Relaxed point defects in Cu2ZnSiTe2S2 (Fmm2)

Each is one defect in a periodic cell, named by the atoms that it adds and removes. Nearby atoms may have rearranged, and its site needn't be the most stable one. Unless it was free, the lattice is the bulk crystal's, which may come from another functional.

Te in place of one Cu atom (Cu11S12Si6Te13Zn6, charge +3), loosely relaxed in r2SCAN+rVV10:
48
Lattice="-3.9064 8.0158 5.5495 -3.9064 8.0158 -5.5495 -7.8128 -8.0158 0" pbc="T T T"
Cu -5.874 5.991 -5.545
Te -9.903 1.952 -4.952
S -5.616 3.991 -4.46
S -9.617 -0.519 -4.29
Si -7.762 -0.139 -3.175
Zn -7.644 4.045 -3.179
Si -3.846 3.974 -3.181
Si -11.815 4.163 -3.216
Zn -4.132 7.928 -3.207
Si -7.869 8.041 -3.238
Te -11.775 2.08 -1.78
Te -7.889 1.9 -1.711
Te -7.786 10.004 -1.68
Te -7.782 -2.026 -1.591
Te -3.957 2.047 -1.631
Te -3.913 5.926 -1.634
Te -11.739 6.038 -1.604
Te -7.814 6.118 -1.643
Cu -5.806 -1.738 -0.117
Cu -9.875 2.004 -0.107
Cu -5.953 2.079 -0.066
Cu -13.692 5.714 -0.094
Cu -9.787 -1.949 -0.033
Cu -2.003 2.042 -0.019
Cu -9.752 5.972 -0.028
Cu -5.866 6.06 -0.015
Cu -5.866 9.946 -0.05
Cu -9.621 9.975 0.083
S -9.653 -3.962 1.044
S -2.189 0.012 1.032
S -9.592 3.957 1.043
S -6.034 4.052 1.034
S -9.885 0.042 1.068
S -5.769 0.127 1.104
S -9.902 7.96 1.096
S -5.659 8.002 1.1
S -6.046 -3.544 1.204
S -5.939 11.874 1.154
Zn -3.945 4.039 2.236
Si -11.662 -0.05 2.319
Zn -7.854 0.058 2.336
Zn -11.599 4.032 2.283
Si -7.799 4.032 2.298
Zn -7.777 8.032 2.317
Te -11.781 1.943 3.868
Te -7.614 2.12 3.926
Te -7.774 5.969 3.871
Te -3.926 6.031 3.893

Te in place of one Cu atom (Cu11S12Si6Te13Zn6, charge +1), relaxed in r2SCAN+rVV10:
48
Lattice="-3.9064 8.0158 5.5495 -3.9064 8.0158 -5.5495 -7.8128 -8.0158 0" pbc="T T T"
Te -9.269 2.997 -4.814
S -6.016 7.971 -4.5
Zn -11.662 -0.018 -3.333
Si -7.809 -0.135 -3.198
Zn -7.352 3.803 -3.214
Si -3.743 3.951 -3.199
Si -7.794 7.949 -3.233
Si -12.197 4.163 -3.146
Te -11.662 2.105 -1.815
Te -7.913 5.917 -1.776
Te -7.914 -2.079 -1.671
Te -3.982 5.964 -1.733
Te -7.719 1.799 -1.584
Te -3.811 2.015 -1.643
Te -7.756 9.874 -1.646
Te -11.918 6.034 -1.503
Cu -5.985 -1.586 -0.181
Cu -9.916 -2.039 -0.058
Cu -1.793 1.94 -0.104
Cu -9.771 1.979 -0.064
Cu -9.815 5.94 -0.068
Cu -6.005 6.03 -0.133
Cu -5.739 9.93 -0.11
Cu -5.737 2.111 -0.004
Cu -9.656 9.88 0.017
Cu -9.754 13.96 0.01
Cu -13.867 5.899 0.109
S -9.977 -0.026 1.016
S -2.088 3.948 1.007
S -5.724 7.955 1.04
S -9.355 11.921 1.021
S -9.638 3.954 1.068
S -6.097 4.076 1.066
S -13.444 7.9 1.057
S -9.889 7.906 1.109
S -5.878 11.892 1.108
S -5.735 0.187 1.181
S -6.516 -3.049 1.516
Zn -7.987 -0.019 2.32
Zn -4.092 3.893 2.303
Si -7.87 4.04 2.331
Si -3.951 7.948 2.312
Zn -7.784 7.976 2.312
Zn -11.662 3.817 2.374
Te -3.953 5.966 3.847
Te -11.463 1.77 3.939
Te -7.668 2.063 3.876
Te -7.836 5.957 3.953

Cu in place of one S atom (Cu13S11Si6Te12Zn6, charge +1), relaxed in r2SCAN+rVV10:
48
Lattice="-3.9064 8.0158 5.5495 -3.9064 8.0158 -5.5495 -7.8128 -8.0158 0" pbc="T T T"
Cu -5.842 6.01 -5.539
S -9.651 -0.009 -4.431
S -9.873 3.951 -4.434
S -5.7 4.016 -4.445
S -5.966 7.994 -4.41
Zn -11.705 0.005 -3.161
Si -7.867 0.006 -3.182
Si -11.656 3.992 -3.153
Zn -7.789 4.024 -3.201
Si -3.893 4.019 -3.183
Si -7.787 8.015 -3.166
Te -11.764 6.025 -1.729
Te -7.739 -1.918 -1.569
Te -7.679 1.948 -1.599
Te -3.847 2.061 -1.646
Te -3.929 5.956 -1.567
Te -7.856 6.072 -1.616
Te -7.817 9.952 -1.605
Te -11.705 2.047 -1.536
Cu -9.709 -2.321 -0.126
Cu -9.642 2.298 -0.147
Cu -1.922 1.963 0.02
Cu -13.714 6.039 -0.045
Cu -9.86 6.043 -0.023
Cu -5.932 6.046 0.033
Cu -9.81 10.029 0.007
Cu -5.762 -2.052 0.068
Cu -5.719 2.03 0.056
Cu -5.896 10.038 0.054
Cu -9.958 -0.002 0.719
S -5.62 -0.013 1.069
S -6.028 4.023 1.1
S -9.982 8.032 1.12
S -5.801 8.024 1.123
S -6.014 12.077 1.106
S -9.576 -4.111 1.182
S -9.668 4.078 1.162
Zn -7.842 0.009 2.075
Si -3.908 8.013 2.219
Zn -7.905 8.001 2.34
Zn -11.788 4.004 2.409
Si -7.818 4 2.367
Zn -3.949 3.99 2.391
Te -7.831 1.99 3.829
Te -11.719 1.896 3.883
Te -7.782 5.941 3.921
Te -3.932 6.104 3.864
Cu -9.764 1.978 5.505

Cu in place of one S atom (Cu13S11Si6Te12Zn6, charge -1), loosely relaxed in r2SCAN+rVV10:
48
Lattice="-3.9064 8.0158 5.5495 -3.9064 8.0158 -5.5495 -7.8128 -8.0158 0" pbc="T T T"
Cu -5.821 6.039 -5.535
S -5.658 4.016 -4.473
S -9.7 -0.011 -4.443
S -9.959 3.935 -4.449
S -5.878 8.015 -4.391
Zn -7.802 4.033 -3.341
Si -7.893 0.004 -3.22
Si -3.898 4.068 -3.167
Si -7.745 8.019 -3.226
Zn -11.682 0.091 -3.07
Si -11.676 4.008 -3.071
Te -11.792 6.16 -1.855
Te -7.676 1.996 -1.76
Te -7.885 6.035 -1.711
Te -7.76 -1.95 -1.65
Te -3.873 2.138 -1.584
Te -7.787 9.944 -1.641
Te -3.933 6.013 -1.49
Te -11.544 2.079 -1.364
Cu -9.68 -2.483 -0.164
Cu -1.829 1.937 -0.058
Cu -13.687 6.045 -0.108
Cu -9.925 6.02 -0.112
Cu -6.027 6.037 0.006
Cu -9.786 10.029 -0.013
Cu -5.867 10.034 0.027
Cu -5.861 -2.032 0.115
Cu -5.832 2.044 0.065
Cu -9.316 2.006 0.158
Cu -10.248 -0.142 0.608
S -5.574 0.016 1.078
S -9.604 4.049 1.103
S -6.069 4.042 1.127
S -10.018 8.006 1.072
S -6.159 8.021 1.118
S -6.03 12.104 1.087
S -9.567 -4.19 1.226
Zn -8.186 0.345 1.732
Si -4.165 7.894 2.021
Zn -11.745 3.973 2.331
Si -7.843 4.047 2.418
Zn -3.971 3.998 2.384
Zn -8.078 8.049 2.447
Te -11.71 1.821 3.727
Te -3.972 6.1 3.837
Te -7.81 2.03 3.878
Te -7.829 5.97 4.005
Cu -9.815 1.975 5.466

Cu in place of one S atom (Cu13S11Si6Te12Zn6, charge -3), loosely relaxed in r2SCAN+rVV10:
48
Lattice="-3.9064 8.0158 5.5495 -3.9064 8.0158 -5.5495 -7.8128 -8.0158 0" pbc="T T T"
S -9.673 -0.038 -4.417
S -9.918 3.912 -4.408
S -5.818 7.953 -4.373
Zn -7.778 3.946 -3.335
Si -4.123 4.451 -3.33
Si -7.845 -0.049 -3.223
Si -7.694 7.966 -3.239
Si -11.641 3.964 -3.017
Zn -11.638 -0.129 -2.926
Te -7.657 -2.052 -1.78
Te -11.643 6.107 -1.762
Te -7.686 1.905 -1.693
Te -7.676 5.99 -1.688
Te -7.791 9.93 -1.689
Te -3.912 2.361 -1.628
Te -11.563 2.027 -1.388
Te -3.573 6.169 -0.998
Cu -9.91 9.844 -0.229
Cu -13.602 6.031 -0.128
Cu -9.722 5.988 -0.099
Cu -5.894 10.043 0.014
Cu -9.667 13.958 0.005
Cu -5.842 -2.076 0.099
Cu -5.776 2.048 0.07
Cu -2.007 1.979 0.085
Cu -5.852 6.117 0.124
Cu -9.38 1.974 0.176
Cu -9.101 -2.068 0.268
Cu -10.402 -0.138 0.665
S -9.816 11.812 0.852
S -6.016 12.099 1.017
S -5.528 -0.02 1.075
S -9.576 4.014 1.094
S -9.966 7.973 1.074
S -6.051 4.052 1.159
S -6.172 8.103 1.223
S -9.5 -4.078 1.273
Zn -8.242 -0.024 1.647
Zn -11.833 3.908 2.218
Si -4.183 8.173 2.156
Si -7.835 4.009 2.41
Zn -3.915 4.063 2.392
Zn -8.09 8.196 2.558
Te -7.918 1.873 3.696
Te -3.896 6.198 3.826
Te -11.832 1.979 3.935
Te -7.789 5.964 3.977
Cu -9.783 1.936 5.47

Cu in place of one Te atom (Cu13S12Si6Te11Zn6, charge +1), loosely relaxed in r2SCAN+rVV10:
48
Lattice="-3.9064 8.0158 5.5495 -3.9064 8.0158 -5.5495 -7.8128 -8.0158 0" pbc="T T T"
Cu -9.582 2.016 -5.206
S -5.721 3.998 -4.501
S -9.606 -0.059 -4.395
S -9.939 4.05 -4.439
S -6.014 8.021 -4.448
Si -3.917 4.021 -3.274
Si -7.771 -0.075 -3.189
Si -11.723 4.013 -3.169
Zn -7.798 4.011 -3.227
Si -7.832 8.047 -3.19
Zn -3.935 8.002 -3.169
Te -7.656 1.913 -1.66
Te -3.762 2.006 -1.727
Te -7.84 6.076 -1.653
Te -7.843 -2.07 -1.646
Te -11.707 2.063 -1.625
Te -3.918 5.905 -1.65
Te -11.733 5.964 -1.643
Te -7.892 10.02 -1.646
Cu -9.656 2.012 -0.112
Cu -9.948 10.012 -0.087
Cu -5.887 -1.985 -0.041
Cu -9.796 -1.948 0.012
Cu -5.727 1.985 0.023
Cu -5.892 5.922 -0.04
Cu -13.69 5.974 0.006
Cu -9.791 6.001 -0.005
Cu -5.904 9.974 -0.032
Cu -2.07 2.067 0.188
S -9.588 3.977 1.042
S -5.71 7.935 1.002
S -9.602 -3.951 1.115
S -5.707 -0.016 1.091
S -9.955 0.078 1.056
S -5.995 3.971 1.123
S -9.914 8.013 1.07
S -5.991 11.976 1.083
Zn -7.781 7.901 2.208
Zn -7.861 -0.032 2.272
Si -11.767 0.317 2.321
Zn -11.557 3.833 2.339
Si -7.821 3.983 2.346
Zn -3.928 4.161 2.411
Cu -5.107 10.048 3.258
Te -8.061 2.016 3.871
Te -7.807 5.931 3.896
Te -3.888 6.319 3.908
Cu -5.836 6.023 5.504

Cu in place of one Te atom (Cu13S12Si6Te11Zn6, charge -1), relaxed in r2SCAN+rVV10:
48
Lattice="-3.9064 8.0158 5.5495 -3.9064 8.0158 -5.5495 -7.8128 -8.0158 0" pbc="T T T"
Cu -5.848 5.984 -5.532
Cu -10.463 1.911 -5.14
S -9.893 4.044 -4.373
S -5.688 3.961 -4.448
Zn -11.761 0.282 -3.614
Si -7.656 -0.132 -3.195
Zn -7.769 3.984 -3.183
Si -3.868 4 -3.202
Si -11.712 4.095 -3.166
Si -7.982 8.03 -3.203
Te -3.905 6.121 -1.864
Te -7.797 -2.193 -1.714
Te -7.651 1.861 -1.657
Te -11.742 2.087 -1.664
Te -7.985 10.029 -1.679
Te -11.715 6.016 -1.604
Te -7.817 6.07 -1.626
Te -3.523 2.127 -1.537
Cu -9.815 -2.031 -0.141
Cu -9.696 1.986 -0.136
Cu -5.646 2.006 -0.063
Cu -5.769 5.966 -0.082
Cu -9.993 9.988 -0.071
Cu -5.974 9.978 -0.114
Cu -5.895 -2.003 -0.036
Cu -13.686 5.962 0.024
Cu -9.744 5.994 0.023
Cu -1.262 1.964 0.333
S -9.905 -0.015 0.97
S -5.698 7.984 1.004
S -5.862 0.001 1.101
S -2.351 -0.003 1.058
S -9.625 3.945 1.06
S -5.999 3.993 1.107
S -13.282 7.959 1.083
S -9.755 8.011 1.127
S -6.001 11.958 1.06
S -9.629 -3.94 1.163
Si -11.701 0.346 2.191
Si -7.85 3.981 2.339
Zn -7.929 0.072 2.356
Zn -11.713 3.55 2.355
Zn -3.929 4.225 2.43
Zn -7.686 8.081 2.387
Cu -11.667 1.708 3.941
Te -7.789 5.945 3.897
Te -3.901 6.386 3.942
Te -8.203 2.097 3.986

Cu in place of one Te atom (Cu13S12Si6Te11Zn6, charge -3), loosely relaxed in r2SCAN+rVV10:
48
Lattice="-3.9064 8.0158 5.5495 -3.9064 8.0158 -5.5495 -7.8128 -8.0158 0" pbc="T T T"
Cu -5.899 5.948 -5.47
S -5.767 3.908 -4.399
S -9.979 4.152 -4.427
Zn -11.257 0.966 -4.322
Si -7.657 -0.054 -3.169
Zn -7.866 3.994 -3.223
Si -3.883 3.966 -3.224
Si -8.043 7.994 -3.213
Si -11.742 4.045 -3.128
Te -3.923 6.062 -1.914
Te -7.87 -2.009 -1.706
Te -11.684 1.956 -1.744
Te -7.681 1.946 -1.643
Te -3.524 2.021 -1.594
Te -7.884 6.037 -1.642
Te -7.926 9.95 -1.646
Te -11.75 5.931 -1.541
Cu -7.075 -5.249 -0.357
Cu -5.763 5.82 -0.183
Cu -9.936 -2.013 -0.091
Cu -5.957 -1.884 -0.051
Cu -9.729 1.924 -0.067
Cu -5.654 1.975 -0.06
Cu -5.884 9.866 -0.084
Cu -9.926 9.971 -0.059
Cu -13.721 5.85 0.101
Cu -9.757 5.973 0.055
Cu -1.542 1.954 0.384
S -5.778 7.793 0.931
S -13.131 7.899 0.961
S -2.443 -0.056 1.101
S -10.032 -0.031 1.102
S -5.966 0.033 1.149
S -9.49 3.92 1.089
S -5.902 3.943 1.115
S -6.073 11.852 1.079
S -9.668 -3.921 1.211
S -9.748 8 1.153
Zn -7.672 7.978 2.328
Si -4.117 8.242 2.344
Zn -8.048 -0.009 2.416
Si -7.726 3.919 2.357
Zn -3.899 4.137 2.501
Zn -10.984 3.59 2.931
Cu -12.502 1.919 3.629
Te -7.807 5.892 3.911
Te -8.131 2.06 4.025
Te -3.94 6.227 4.004

Cu in place of one Te atom (Cu13S12Si6Te11Zn6, charge -2, atomic moments summing to 0.7 μB), loosely relaxed in r2SCAN+rVV10:
48
Lattice="-3.9064 8.0158 5.5495 -3.9064 8.0158 -5.5495 -7.8128 -8.0158 0" pbc="T T T"
Cu -5.888 5.972 -5.457
S -5.739 3.925 -4.401
S -9.969 4.142 -4.395
Zn -11.239 0.969 -4.251
Si -7.65 -0.117 -3.176
Zn -7.831 3.972 -3.212
Si -3.857 3.975 -3.214
Si -8.026 8.008 -3.208
Si -11.752 4.088 -3.118
Te -3.921 6.074 -1.91
Te -11.728 1.981 -1.756
Te -7.859 -2.102 -1.691
Te -7.669 1.888 -1.649
Te -3.517 2.034 -1.575
Te -7.873 6.036 -1.645
Te -7.984 9.964 -1.635
Te -11.742 5.975 -1.545
Cu -6.894 -5.321 -0.397
Cu -5.761 5.824 -0.17
Cu -9.933 -2.027 -0.105
Cu -9.74 1.942 -0.124
Cu -5.949 9.883 -0.087
Cu -5.951 -1.911 -0.042
Cu -5.655 1.969 -0.049
Cu -9.749 5.975 0.044
Cu -9.982 9.982 -0.032
Cu -13.723 5.83 0.069
Cu -1.484 2.004 0.406
S -5.755 7.82 0.93
S -13.156 7.863 0.985
S -10.007 -0.02 1.053
S -2.408 -0.022 1.113
S -9.539 3.915 1.075
S -5.95 3.941 1.119
S -6.036 11.858 1.087
S -9.685 -3.898 1.234
S -5.951 0.025 1.155
S -9.75 7.993 1.15
Zn -7.662 7.991 2.336
Si -4.057 8.255 2.273
Zn -8.04 0.026 2.404
Si -7.776 3.943 2.361
Zn -3.95 4.154 2.504
Zn -11.13 3.526 2.794
Cu -12.465 1.806 3.717
Te -7.807 5.91 3.92
Te -8.202 2.085 4.039
Te -3.94 6.282 3.996

Cu in place of one Si atom (Cu13S12Si5Te12Zn6, charge -3), loosely relaxed in r2SCAN+rVV10:
48
Lattice="-3.9064 8.0158 5.5495 -3.9064 8.0158 -5.5495 -7.8128 -8.0158 0" pbc="T T T"
S -9.603 0 -4.464
S -6.003 8.016 -4.455
S -9.916 4.029 -4.43
S -5.679 3.979 -4.431
Zn -7.797 4.015 -3.262
Zn -11.706 0.004 -3.212
Si -7.807 0.001 -3.217
Si -11.721 4.02 -3.175
Si -3.883 3.997 -3.17
Si -7.798 8.016 -3.218
Te -7.8 -1.96 -1.703
Te -7.802 1.969 -1.693
Te -7.813 6.054 -1.684
Te -7.826 9.974 -1.7
Te -11.734 2.066 -1.608
Te -3.915 2.054 -1.609
Te -11.718 5.961 -1.61
Te -3.896 5.954 -1.605
Cu -5.931 -5.992 -0.005
Cu -9.713 -1.987 0.005
Cu -5.888 -2 -0.016
Cu -9.738 2.005 -0.006
Cu -5.888 2.021 -0.001
Cu -1.919 2.042 0.004
Cu -13.738 5.987 0.014
Cu -9.752 6.003 -0.003
Cu -5.905 6.03 0.025
Cu -9.773 10.022 -0.025
Cu -5.941 10.012 0.013
Cu -9.743 14.002 -0.004
S -9.74 0.012 1.021
S -5.846 8.019 1.05
S -9.604 -3.98 1.133
S -5.689 -0.005 1.086
S -9.582 3.996 1.105
S -6.012 4.02 1.116
S -9.907 8.023 1.098
S -5.994 12.003 1.142
Cu -11.689 -0.014 2.185
Zn -7.853 -0.022 2.262
Zn -7.745 8.02 2.28
Zn -11.7 3.889 2.445
Si -7.804 4.004 2.364
Zn -3.889 4.125 2.446
Te -11.729 1.879 3.925
Te -7.833 2.043 3.911
Te -7.812 5.955 3.92
Te -3.917 6.131 3.937

Cu in place of one Si atom (Cu13S12Si5Te12Zn6, charge -2, atomic moments summing to 0.8 μB), loosely relaxed in r2SCAN+rVV10:
48
Lattice="-3.9064 8.0158 5.5495 -3.9064 8.0158 -5.5495 -7.8128 -8.0158 0" pbc="T T T"
S -9.611 -0.01 -4.455
S -9.915 4.03 -4.422
S -5.693 3.998 -4.444
S -6.003 8.023 -4.448
Zn -11.706 0.001 -3.202
Si -7.814 -0.005 -3.212
Si -11.72 4.019 -3.166
Zn -7.806 4.022 -3.24
Si -3.895 4.004 -3.172
Si -7.804 8.029 -3.207
Te -7.768 -1.976 -1.706
Te -7.781 1.96 -1.668
Te -7.823 6.067 -1.669
Te -7.827 9.986 -1.671
Te -11.72 2.064 -1.602
Te -3.901 2.05 -1.623
Te -3.884 5.95 -1.599
Te -11.717 5.96 -1.606
Cu -5.939 -5.996 0.019
Cu -9.674 -2.01 -0.025
Cu -5.859 -1.997 -0.006
Cu -9.717 1.966 -0.003
Cu -5.857 2.019 0.004
Cu -1.926 2.043 0.008
Cu -13.765 5.989 -0.029
Cu -9.762 5.987 0.011
Cu -5.899 6.018 0.015
Cu -9.79 10.029 -0.016
Cu -5.925 10.007 0.023
Cu -9.751 14.016 -0.008
S -9.728 -0.035 1.028
S -5.858 8.003 1.049
S -9.602 -3.989 1.135
S -5.689 -0.002 1.089
S -9.592 3.971 1.107
S -6.009 4.014 1.115
S -9.926 8.022 1.092
S -6.014 12.015 1.117
Cu -11.682 0.056 2.147
Zn -7.832 -0.017 2.282
Zn -7.779 8.027 2.265
Zn -11.731 3.892 2.415
Si -7.806 3.991 2.361
Zn -3.878 4.12 2.434
Te -11.728 1.891 3.938
Te -7.847 2.048 3.924
Te -7.807 5.959 3.904
Te -3.937 6.182 3.9

Zn in place of one S atom (Cu12S11Si6Te12Zn7, charge +2), loosely relaxed in r2SCAN+rVV10:
48
Lattice="-3.9064 8.0158 5.5495 -3.9064 8.0158 -5.5495 -7.8128 -8.0158 0" pbc="T T T"
Cu -5.861 6.014 -5.51
S -9.664 -0.009 -4.432
S -9.882 3.954 -4.439
S -5.689 4.017 -4.442
S -5.937 8.008 -4.409
Si -7.867 0.003 -3.205
Zn -7.788 4.029 -3.221
Si -3.891 4.032 -3.177
Si -7.752 8.015 -3.161
Zn -11.696 0.012 -3.149
Si -11.655 3.993 -3.147
Te -11.78 6.024 -1.708
Te -7.705 -1.932 -1.61
Te -7.644 1.954 -1.638
Te -3.841 2.059 -1.647
Te -7.862 6.063 -1.629
Te -7.833 9.962 -1.621
Te -11.705 2.048 -1.523
Te -3.924 5.97 -1.549
Cu -9.672 -2.333 -0.171
Cu -9.61 2.282 -0.193
Cu -5.716 2.031 0.044
Cu -1.941 1.992 0.039
Cu -13.739 6.046 -0.047
Cu -9.859 6.014 -0.024
Cu -5.942 6.035 0.022
Cu -9.808 10.032 0.017
Cu -5.912 10.045 0.039
Cu -5.751 -2.061 0.054
Zn -9.828 -0.001 0.879
S -5.558 -0.018 1.03
S -9.663 4.04 1.142
S -6.038 4.016 1.089
S -9.993 8.018 1.086
S -5.899 8.024 1.101
S -6.022 12.08 1.098
S -9.579 -4.083 1.19
Zn -7.609 0.02 2.169
Zn -7.97 8 2.336
Si -4.094 8.013 2.281
Zn -11.79 4.006 2.366
Si -7.823 3.988 2.359
Zn -3.973 3.993 2.366
Te -11.752 1.916 3.887
Te -7.854 1.999 3.864
Te -7.768 5.937 3.915
Te -3.97 6.085 3.879
Cu -9.804 1.975 5.51

Zn in place of one S atom (Cu12S11Si6Te12Zn7, charge -2), loosely relaxed in r2SCAN+rVV10:
48
Lattice="-3.9064 8.0158 5.5495 -3.9064 8.0158 -5.5495 -7.8128 -8.0158 0" pbc="T T T"
S -9.7 -0.036 -4.449
S -9.926 3.905 -4.422
S -5.884 7.944 -4.41
Si -7.878 -0.048 -3.251
Zn -7.791 3.938 -3.328
Si -4.183 4.461 -3.336
Si -7.729 7.953 -3.234
Si -11.676 3.968 -3.075
Zn -3.866 7.808 -3.017
Te -7.666 -2.04 -1.809
Te -7.697 1.881 -1.675
Te -3.928 2.359 -1.669
Te -11.621 6.028 -1.694
Te -7.675 5.988 -1.679
Te -7.874 9.927 -1.706
Te -11.744 1.992 -1.528
Te -3.545 6.208 -0.999
Cu -9.996 9.859 -0.255
Cu -9.646 2.301 -0.223
Cu -13.639 6.041 -0.145
Cu -9.691 6.003 -0.058
Cu -5.991 10.055 0.009
Cu -9.713 13.955 -0.023
Cu -5.853 -2.099 0.063
Cu -5.754 2.041 0.054
Cu -2.059 1.992 0.088
Cu -5.819 6.122 0.11
Cu -9.069 -2.021 0.268
Zn -10.208 -0.014 0.772
S -9.842 11.817 0.838
S -5.55 -0.041 1.034
S -6.094 12.109 0.986
S -9.663 4.042 1.121
S -6.076 4.039 1.117
S -9.985 7.998 1.065
S -9.536 -4.042 1.236
S -6.154 8.107 1.202
Zn -7.977 -0.236 1.765
Zn -11.964 3.909 2.237
Si -4.231 8.178 2.22
Si -7.863 3.982 2.365
Zn -3.966 4.043 2.361
Zn -8.101 8.176 2.549
Te -7.965 1.834 3.625
Te -3.92 6.182 3.809
Te -7.807 5.931 3.931
Te -11.862 1.984 3.953
Cu -9.787 1.939 5.449

Zn in place of one S atom (Cu12S11Si6Te12Zn7, charge -4), loosely relaxed in r2SCAN+rVV10:
48
Lattice="-3.9064 8.0158 5.5495 -3.9064 8.0158 -5.5495 -7.8128 -8.0158 0" pbc="T T T"
Cu -5.85 5.963 -5.422
S -9.856 3.982 -4.547
S -9.69 0.006 -4.446
S -5.864 8.006 -4.355
Zn -7.835 3.989 -3.431
Si -4.139 4.395 -3.347
Si -7.884 -0.029 -3.239
Si -11.862 3.736 -3.231
Si -7.727 8.017 -3.217
Zn -11.663 0.064 -2.906
Te -11.728 5.986 -1.884
Te -7.67 1.947 -1.752
Te -7.684 -2.013 -1.746
Te -3.92 2.285 -1.725
Te -7.725 6.002 -1.716
Te -7.759 9.966 -1.647
Te -3.629 6.172 -1.179
Te -11.418 1.967 -1.141
Cu -9.813 5.973 -0.201
Cu -9.912 9.818 -0.248
Cu -13.577 6.05 -0.126
Cu -2.039 1.991 0.033
Cu -5.752 2.069 0.023
Cu -5.787 -1.999 0.05
Cu -5.853 6.121 0.052
Cu -5.835 10.024 0.069
Cu -9.24 -2.021 0.241
Cu -9.201 1.966 0.255
Zn -10.473 -0.009 0.631
S -9.817 11.781 0.844
S -10.029 7.931 1.026
S -6.015 12.109 1.04
S -5.542 0.023 1.066
S -2.096 4.018 1.09
S -9.605 4.051 1.087
S -6.074 4.058 1.107
S -6.174 8.057 1.221
Zn -8.255 -0.118 1.686
Zn -11.828 3.908 2.251
Si -4.26 8.029 2.301
Si -7.854 4.015 2.376
Zn -4.036 4.097 2.363
Zn -8.15 8.14 2.471
Te -7.887 1.847 3.629
Te -7.768 5.976 3.913
Te -11.805 1.948 3.955
Te -3.983 6.121 3.976
Cu -9.695 1.992 5.438

Zn in place of one S atom (Cu12S11Si6Te12Zn7, charge +1, atomic moments summing to 0.7 μB), loosely relaxed in r2SCAN+rVV10:
48
Lattice="-3.9064 8.0158 5.5495 -3.9064 8.0158 -5.5495 -7.8128 -8.0158 0" pbc="T T T"
Cu -5.83 6.018 -5.519
S -9.663 -0.004 -4.433
S -9.898 3.944 -4.431
S -5.68 4.019 -4.437
S -5.919 8.011 -4.407
Si -7.863 0.001 -3.204
Zn -7.787 4.025 -3.229
Si -3.891 4.035 -3.164
Si -7.733 8.016 -3.169
Zn -11.689 0.019 -3.145
Si -11.66 3.999 -3.124
Te -7.655 1.956 -1.662
Te -11.754 6.042 -1.706
Te -7.715 -1.938 -1.625
Te -3.84 2.069 -1.631
Te -7.857 6.057 -1.641
Te -7.826 9.967 -1.627
Te -11.698 2.045 -1.504
Te -3.924 5.981 -1.543
Cu -9.67 -2.353 -0.165
Cu -9.594 2.285 -0.178
Cu -13.726 6.05 -0.054
Cu -5.74 2.026 0.043
Cu -1.907 1.989 0.026
Cu -9.851 6.013 -0.02
Cu -5.95 6.027 0.022
Cu -9.809 10.04 0.015
Cu -5.919 10.05 0.043
Cu -5.782 -2.064 0.069
Zn -9.835 -0.004 0.925
S -5.539 -0.017 1.043
S -6.045 4.012 1.097
S -9.988 8.021 1.088
S -5.99 8.022 1.101
S -6.03 12.09 1.095
S -9.573 -4.092 1.205
S -9.641 4.045 1.154
Zn -7.666 0.023 2.085
Si -4.121 8.002 2.201
Zn -11.788 4.002 2.362
Si -7.814 3.99 2.387
Zn -3.973 4.001 2.366
Zn -7.992 7.995 2.381
Te -11.738 1.9 3.852
Te -7.828 1.986 3.866
Te -3.955 6.099 3.858
Te -7.775 5.928 3.951
Cu -9.797 1.978 5.497

Zn in place of one S atom (Cu12S11Si6Te12Zn7, charge -3, atomic moments summing to 0.5 μB), loosely relaxed in r2SCAN+rVV10:
48
Lattice="-3.9064 8.0158 5.5495 -3.9064 8.0158 -5.5495 -7.8128 -8.0158 0" pbc="T T T"
S -9.95 3.923 -4.451
S -9.693 -0.033 -4.445
S -5.875 7.95 -4.398
Zn -7.821 3.946 -3.36
Si -4.163 4.449 -3.332
Si -7.876 -0.036 -3.235
Si -7.724 7.965 -3.232
Si -11.745 3.96 -3.119
Zn -3.861 7.884 -2.98
Te -7.701 -2.047 -1.801
Te -7.717 1.92 -1.695
Te -3.93 2.339 -1.671
Te -11.628 6.005 -1.694
Te -7.679 5.987 -1.694
Te -7.848 9.928 -1.692
Te -11.678 2.05 -1.495
Te -3.557 6.223 -1.021
Cu -9.993 9.862 -0.269
Cu -9.609 2.245 -0.11
Cu -13.627 6.033 -0.129
Cu -9.68 6.044 -0.076
Cu -5.775 2.039 0.038
Cu -2.037 1.963 0.046
Cu -5.944 10.046 0.013
Cu -9.751 13.949 0.026
Cu -5.88 -2.073 0.059
Cu -5.822 6.11 0.108
Cu -9.111 -2.005 0.303
Zn -10.223 0.062 0.706
S -9.844 11.805 0.849
S -6.058 12.095 1.016
S -5.554 -0.029 1.05
S -6.07 4.034 1.124
S -9.625 4.091 1.097
S -9.995 8.014 1.066
S -9.627 -4.052 1.178
S -6.13 8.092 1.209
Zn -8.035 -0.268 1.755
Zn -11.885 3.893 2.218
Si -4.184 8.074 2.227
Si -7.862 3.989 2.372
Zn -3.961 4.048 2.351
Zn -8.084 8.171 2.52
Te -7.962 1.827 3.612
Te -11.839 1.948 3.925
Te -7.819 5.943 3.936
Te -3.955 6.122 3.887
Cu -9.777 1.944 5.447
